Relaxed structures from a DFT study of the aqueous cleavage of the Si-O bond of Si(OH)3-OGe(OH)3 (a cluster model of SiGe's oxide) by HF2⁻; 3 further explicit waters

They can include metastable forms and fragments. Learned potentials proposed many of the starting structures.

The reactants' complex (2 F, 1 Ge, 13 H, 10 O and 1 Si atoms, charge -1, singlet), relaxed in B3LYP-D4 in a continuum of water:
27
pbc="F F F"
O -1.507 1.704 0.558
Ge -1.496 -0.024 0.913
O -3.04 -0.473 1.66
O -0.101 -0.513 1.901
O -1.453 -1.049 -0.518
Si -1.087 -0.997 -2.116
O -0.425 -2.436 -2.506
O -0.17 0.293 -2.48
O -2.431 -0.785 -3.032
F 2.001 0.647 -1.168
F 1.421 -3.24 -0.864
O 1.066 2.523 0.327
O 1.214 1.588 2.891
O 1.961 -1.313 0.372
H -0.589 2.067 0.433
H -3.203 0 2.493
H 0.337 0.264 2.359
H 0.691 2.157 3.476
H 0.693 0.432 -1.99
H -3.106 -1.479 -3.017
H 0.277 -2.794 -1.895
H 1.487 1.848 -0.281
H 1.309 3.396 -0.015
H 1.236 2.06 2.022
H 1.198 -1.098 0.976
H 2.02 -0.517 -0.271
H 1.698 -2.262 -0.228

The products' complex (2 F, 1 Ge, 13 H, 10 O and 1 Si atoms, charge -1, singlet), relaxed in B3LYP-D4 in a continuum of water:
27
pbc="F F F"
O -1.364 1.208 2.044
Ge -0.086 2.075 1.172
O 0.244 3.583 2.055
O -0.5 2.503 -0.487
O 1.406 1.114 1.294
Si 0.079 -2.245 1.22
O 1.207 -1.438 2.061
O -1.319 -1.415 1.244
O 0.508 -2.712 -0.269
F -0.11 -3.626 2.029
F -1.225 0.584 -2.007
O -2.78 -1.115 -0.879
O 0.888 -0.817 -2.094
O 2.757 0.816 -0.974
H -1.387 0.251 1.795
H -0.507 4.199 2.039
H -0.796 1.726 -1.058
H 1.318 -0.473 1.835
H -1.905 -1.382 0.419
H 0.66 -2.022 -0.977
H 0.043 -0.265 -2.122
H -2.821 -1.897 -1.451
H -2.209 -0.452 -1.37
H 1.035 -1.14 -2.995
H 2.122 0.238 -1.469
H 2.816 1.632 -1.494
H 1.926 1.071 0.437

An intermediate (2 F, 1 Ge, 13 H, 10 O and 1 Si atoms, charge -1, singlet), relaxed in B3LYP-D4 in a continuum of water:
27
pbc="F F F"
O -1.829 2.619 0.699
Ge -1.434 0.901 0.637
O -2.139 0.205 -0.842
O -2.158 0.215 2.1
O 0.305 0.596 0.721
Si 1.53 0.294 -0.355
O 1.341 -0.993 -1.43
O 2.92 1.22 -0.378
O 2.284 -0.785 0.843
F 0.811 1.373 -1.566
F 1.253 -2.077 2.525
O -1.376 -2.39 1.913
O -0.323 3.807 -1.243
O -1.036 -2.332 -0.869
H -1.343 3.127 -0.002
H -1.862 -0.737 -0.949
H -1.94 -0.756 2.132
H 1.052 -0.708 -2.31
H 2.89 1.949 -1.014
H 3.125 -1.185 0.578
H 1.708 -1.487 1.746
H -1.313 -2.461 0.935
H -0.438 -2.32 2.199
H 0.144 2.97 -1.458
H -0.823 4.029 -2.043
H -1.224 -3.053 -1.489
H -0.125 -2.019 -1.08

An intermediate (2 F, 1 Ge, 13 H, 10 O and 1 Si atoms, charge -1, singlet), relaxed in B3LYP-D4 in a continuum of water:
27
pbc="F F F"
O 0.224 -1.374 -2.387
Ge 0.74 -1.465 -0.708
O 2.326 -2.237 -0.715
O -0.377 -2.355 0.336
O 0.907 0.227 -0.064
Si 1.839 0.815 1.625
O 2.638 1.923 0.682
O 0.393 1.198 2.295
O 2.345 -0.776 1.634
F 2.708 1.245 2.992
F -2.018 -0.143 -2.474
O -0.792 1.783 -1.308
O -2.752 -1.149 -0.21
O -2.056 1.194 1.119
H -0.673 -0.922 -2.476
H 2.769 -1.969 0.116
H -1.3 -2.009 0.21
H 2.438 1.889 -0.264
H -0.46 1.09 1.806
H 2.885 -1.02 2.4
H -0.475 2.466 -1.918
H -1.296 1.108 -1.856
H 0.304 0.888 -0.54
H -3.61 -1.598 -0.249
H -2.569 -0.794 -1.129
H -1.755 1.651 0.307
H -2.386 0.333 0.776
